Relaxed structures from a DFT study of a recoiling Mg atom in MgO (Fm-3m); bonded to 6 O, 184-atom cell at 0 K, 12° from pointing at a bonded neighbour, on a line that passes 0.4 Å from the O atom 2.0 Å ahead

They can include metastable forms, forms that only their symmetry keeps from distorting, and reference structures, such as a clean host or a free molecule. Many lattices were held, and may come from another functional. Learned potentials proposed many of the starting structures, and made any amorphous part.

A supercell after a recoil (92 Mg and 92 O atoms), relaxed in r2SCAN:
184
Lattice="-10.4877 4.1951 6.2926 2.0975 2.0975 12.5853 0 12.5853 4.1951" pbc="T T T"
Mg -0.194 2.009 2.078
O -2.303 2.072 2.14
O -0.195 4.181 2.134
Mg -2.287 2.063 4.227
O -0.195 2.076 4.234
Mg -4.403 4.173 4.229
O -2.293 4.168 4.217
Mg -0.189 4.154 4.205
O -4.399 6.245 4.233
Mg -2.286 6.254 4.212
O -0.191 6.254 4.222
O -2.303 8.321 4.22
Mg -0.195 8.338 4.225
O -0.229 10.324 4.23
O -2.299 2.063 6.296
Mg -0.187 2.062 6.295
O -8.466 4.158 6.332
Mg -6.493 4.16 6.323
O -4.397 4.168 6.313
Mg -2.292 4.172 6.269
O -0.192 4.168 6.301
Mg -8.668 6.181 6.327
Mg -4.405 6.238 6.322
O -6.485 6.255 6.335
O -2.292 6.273 6.293
Mg -0.187 6.261 6.309
Mg -6.519 8.304 6.329
Mg -2.276 8.359 6.292
O -0.208 8.351 6.341
O -2.373 10.473 6.307
Mg -0.202 10.523 6.262
O -4.398 8.282 6.37
Mg -2.235 12.576 6.355
O -0.226 12.553 6.458
Mg -4.393 10.22 6.568
O -4.417 12.566 6.569
O -2.299 4.208 8.29
Mg -2.289 6.365 8.313
O -0.201 2.064 8.364
Mg -0.184 4.15 8.367
Mg -8.666 4.16 8.358
Mg -4.415 4.154 8.368
Mg -6.513 6.239 8.414
O -4.38 6.243 8.441
O -8.593 6.257 8.421
O -0.216 6.257 8.43
Mg -8.6 8.345 8.412
O -6.494 8.354 8.427
O -2.306 8.393 8.398
Mg -0.189 8.385 8.411
O -0.202 10.449 8.431
O -8.577 10.459 8.414
Mg -2.276 10.472 8.44
Mg -0.191 12.555 8.441
O -4.399 14.67 8.45
O -6.463 4.158 8.45
Mg -4.409 8.308 8.482
O -4.405 10.415 8.505
Mg -6.511 10.455 8.467
O -2.305 12.548 8.46
Mg -8.606 12.567 8.455
O -6.516 12.553 8.469
Mg -4.397 12.561 8.519
Mg -6.515 14.676 8.46
Mg -2.324 4.53 10.153
Mg -6.497 4.161 10.509
O -4.26 4.152 10.535
Mg -8.596 6.248 10.504
O -6.478 6.251 10.52
Mg -4.418 6.306 10.538
Mg -0.182 6.317 10.53
O -2.3 6.394 10.473
O -8.583 8.356 10.513
Mg -6.511 8.36 10.528
O -4.409 8.362 10.538
Mg -2.292 8.408 10.513
O -0.191 8.382 10.514
Mg -8.593 10.456 10.525
O -6.504 10.453 10.538
O -2.297 10.453 10.521
Mg -0.186 10.46 10.516
O -8.593 12.54 10.533
O -4.404 12.546 10.541
Mg -2.29 12.539 10.516
O -0.188 12.548 10.515
Mg -6.522 12.567 10.543
O -6.49 14.641 10.527
Mg -8.67 14.718 10.525
Mg -4.41 14.654 10.51
O -0.39 4.117 10.567
Mg -4.409 10.449 10.55
Mg -2.288 14.624 12.511
O 1.868 4.302 12.61
O -8.576 6.258 12.6
Mg -6.497 6.275 12.619
O -4.411 6.3 12.617
O -0.201 6.318 12.612
Mg -2.291 6.367 12.644
Mg -8.591 8.361 12.607
O -6.507 8.364 12.621
Mg -4.414 8.372 12.632
O -2.302 8.388 12.615
Mg -0.185 8.384 12.619
Mg -2.294 10.449 12.61
O -8.597 10.457 12.624
Mg -6.51 10.457 12.627
O -4.409 10.45 12.623
O -0.191 10.456 12.609
Mg -4.4 12.54 12.603
O -2.296 12.511 12.575
Mg -0.185 12.541 12.596
Mg -8.607 12.566 12.611
O -6.499 12.555 12.628
O -8.594 14.652 12.626
Mg -6.513 14.659 12.596
O -4.407 14.651 12.579
Mg -4.389 4.248 12.667
Mg -0.121 4.228 12.68
O -2.315 4.429 12.738
O -2.317 14.525 14.45
Mg -4.391 14.605 14.63
Mg -8.582 6.255 14.68
O -6.49 6.26 14.697
Mg -4.411 6.28 14.744
O -2.297 6.306 14.749
Mg -0.188 6.28 14.72
Mg -6.516 8.345 14.729
O -8.616 8.369 14.713
O -4.409 8.358 14.718
Mg -2.3 8.363 14.722
O -0.193 8.365 14.709
Mg 1.909 8.361 14.71
Mg -8.597 10.45 14.72
Mg -4.406 10.425 14.709
O -2.301 10.426 14.695
Mg -0.184 10.448 14.712
O 1.907 10.441 14.694
O -6.502 10.452 14.723
Mg -6.501 12.543 14.705
O -4.399 12.529 14.711
Mg -2.293 12.492 14.674
O -0.201 12.538 14.705
O -8.582 12.56 14.717
Mg -0.121 14.587 14.651
Mg -8.6 14.664 14.7
O -6.448 14.652 14.733
O -8.567 16.743 14.728
Mg -2.297 4.207 14.774
Mg -2.189 15.505 15.957
O -8.623 6.26 16.669
O -4.396 6.262 16.807
O -6.517 8.346 16.817
Mg -4.426 8.328 16.826
Mg -6.518 10.42 16.821
O -4.421 10.405 16.815
Mg -2.295 10.36 16.808
O -8.607 10.464 16.798
O -2.322 12.309 16.794
Mg -4.417 12.437 16.779
Mg -0.138 12.53 16.785
Mg -8.584 12.564 16.806
O -6.459 12.573 16.811
O -8.573 14.651 16.804
Mg -6.515 14.657 16.807
O -4.068 14.689 16.774
O -0.654 14.658 16.802
Mg -8.581 16.747 16.804
O -6.445 16.731 16.801
Mg -6.57 6.257 16.885
Mg -8.597 8.287 16.877
Mg -2.37 13.991 17.472
Mg -8.577 10.489 18.912
O -6.478 10.477 18.905
O -8.569 12.57 18.896
Mg -6.478 12.556 18.912
O -4.328 12.573 18.892
Mg -8.581 14.661 18.915
O -6.452 14.652 18.886
O -8.58 16.731 18.882
Mg -6.503 16.768 18.93
O -4.4 16.753 18.933
Mg -4.416 14.692 19.023
O -6.504 16.747 21.01
Mg -8.585 16.796 21.064

A supercell after a recoil (92 Mg and 92 O atoms), relaxed in r2SCAN:
184
Lattice="-10.4877 4.1951 6.2926 2.0975 2.0975 12.5853 0 12.5853 4.1951" pbc="T T T"
O -2.288 2.097 2.132
Mg -0.126 2.077 2.07
O -0.196 4.183 2.142
O -0.197 2.084 4.24
Mg -4.394 4.169 4.216
O -2.298 4.172 4.225
Mg -0.193 4.162 4.223
O -4.39 6.263 4.221
Mg -2.293 6.253 4.22
O -0.199 6.253 4.231
O -2.295 8.346 4.211
Mg -0.13 8.3 4.223
O -0.102 10.295 4.204
Mg -2.286 2.105 4.257
O -2.3 2.07 6.32
Mg -0.192 2.078 6.323
O -8.436 4.156 6.317
Mg -6.468 4.161 6.313
O -4.382 4.163 6.317
Mg -2.292 4.175 6.321
O -0.201 4.171 6.32
Mg -8.668 6.171 6.314
Mg -4.399 6.24 6.322
O -6.478 6.254 6.321
O -2.298 6.268 6.316
Mg -0.193 6.259 6.331
Mg -6.588 8.267 6.315
O -4.408 8.296 6.346
Mg -2.275 8.342 6.314
O -0.2 8.355 6.329
O -2.278 10.471 6.309
Mg -0.131 10.514 6.262
O -4.474 12.552 6.382
O -0.103 12.573 6.488
Mg -1.974 12.765 6.47
Mg -4.716 10.154 6.625
O -0.213 2.068 8.396
Mg -8.6 4.167 8.353
O -6.465 4.162 8.433
Mg -4.397 4.164 8.412
O -2.296 4.182 8.399
Mg -0.181 4.162 8.415
Mg -6.501 6.243 8.414
O -4.389 6.249 8.43
O -8.567 6.274 8.421
Mg -2.286 6.273 8.405
O -0.205 6.266 8.419
Mg -8.6 8.352 8.415
O -6.485 8.365 8.418
O -2.308 8.373 8.408
Mg -0.189 8.369 8.409
O -8.607 10.453 8.433
Mg -2.272 10.462 8.442
O -0.198 10.451 8.425
O -6.494 12.539 8.423
Mg -8.596 12.563 8.429
O -2.293 12.564 8.435
O -4.384 14.65 8.411
Mg -6.494 14.663 8.423
Mg -4.392 8.285 8.495
O -4.412 10.429 8.485
Mg -6.576 10.46 8.501
Mg -4.4 12.564 8.45
Mg -0.126 12.559 8.479
Mg -2.287 4.239 10.441
Mg -6.5 4.168 10.507
O -4.384 4.163 10.519
O -0.214 4.16 10.515
Mg -8.585 6.256 10.513
O -6.483 6.266 10.518
Mg -4.398 6.258 10.528
O -2.297 6.284 10.499
Mg -0.183 6.265 10.515
Mg -6.498 8.35 10.531
O -8.584 8.359 10.519
O -4.392 8.352 10.534
Mg -2.287 8.364 10.521
O -0.202 8.365 10.51
Mg -8.591 10.444 10.537
O -6.493 10.446 10.537
Mg -4.398 10.45 10.545
O -2.297 10.458 10.518
Mg -0.19 10.451 10.518
O -8.556 12.521 10.518
O -4.388 12.545 10.517
Mg -6.498 12.561 10.527
Mg -2.29 12.556 10.525
O -0.193 12.554 10.525
O -6.466 14.633 10.508
Mg -8.6 14.714 10.507
Mg -4.397 14.652 10.514
Mg -4.449 4.229 12.617
O -2.327 4.247 12.594
Mg -0.133 4.157 12.602
O 1.883 4.293 12.62
O -8.586 6.267 12.608
Mg -6.499 6.277 12.616
O -4.399 6.28 12.613
Mg -2.293 6.288 12.612
O -0.216 6.282 12.608
Mg -8.589 8.364 12.617
O -6.492 8.364 12.615
Mg -4.4 8.362 12.626
O -2.3 8.368 12.614
Mg -0.199 8.356 12.605
O -8.592 10.457 12.618
Mg -6.498 10.455 12.626
O -4.393 10.457 12.62
Mg -2.297 10.456 12.611
O -0.202 10.452 12.605
Mg -8.585 12.559 12.61
O -6.485 12.55 12.617
Mg -4.398 12.551 12.608
O -2.296 12.55 12.609
Mg -0.183 12.56 12.602
O -8.567 14.647 12.614
O -4.399 14.65 12.596
Mg -6.503 14.658 12.594
Mg -2.292 14.658 12.588
Mg -4.453 14.649 14.644
O -2.331 14.67 14.626
Mg -2.301 4.192 14.715
Mg -8.582 6.27 14.686
O -6.478 6.263 14.694
Mg -4.406 6.271 14.724
O -2.292 6.267 14.709
Mg -0.186 6.271 14.704
Mg -6.506 8.349 14.724
O -8.592 8.372 14.696
O -4.393 8.365 14.714
Mg -2.301 8.356 14.711
O -0.201 8.358 14.708
Mg 1.899 8.355 14.71
Mg -8.591 10.448 14.718
Mg -4.404 10.45 14.715
Mg -0.19 10.421 14.672
O 1.899 10.442 14.696
O -6.491 10.456 14.714
O -2.295 10.46 14.71
Mg -6.505 12.548 14.705
Mg -2.303 12.549 14.684
O -0.191 12.546 14.677
O -8.588 12.557 14.705
O -4.396 12.557 14.708
O -6.495 14.648 14.704
Mg -8.585 14.659 14.7
Mg -0.131 14.659 14.711
O -8.552 16.752 14.743
Mg -2.505 14.947 16.512
Mg 0.129 12.407 16.59
O -8.597 6.25 16.666
O -4.369 6.258 16.789
Mg -4.412 8.337 16.812
O -6.496 8.353 16.809
Mg -6.521 10.436 16.812
O -4.407 10.445 16.817
Mg -2.307 10.424 16.798
O -8.597 10.472 16.793
Mg -4.443 12.538 16.798
O -2.385 12.491 16.806
Mg -8.593 12.554 16.797
O -6.498 12.556 16.805
O -8.587 14.648 16.805
Mg -6.51 14.655 16.801
O -4.423 14.668 16.787
O -0.423 14.654 16.797
Mg -8.571 16.75 16.815
O -6.488 16.756 16.808
Mg -6.548 6.262 16.87
Mg -8.589 8.289 16.869
Mg -1.374 13.557 17.896
Mg -8.595 10.472 18.896
O -6.507 10.459 18.907
Mg -6.527 12.547 18.909
O -4.478 12.531 18.931
O -8.597 12.558 18.901
O -6.494 14.65 18.902
Mg -8.588 14.655 18.905
Mg -4.438 14.662 18.917
O -8.58 16.733 18.884
O -4.39 16.747 18.897
Mg -6.492 16.764 18.907
O -6.466 16.743 20.985
Mg -8.514 16.807 20.99
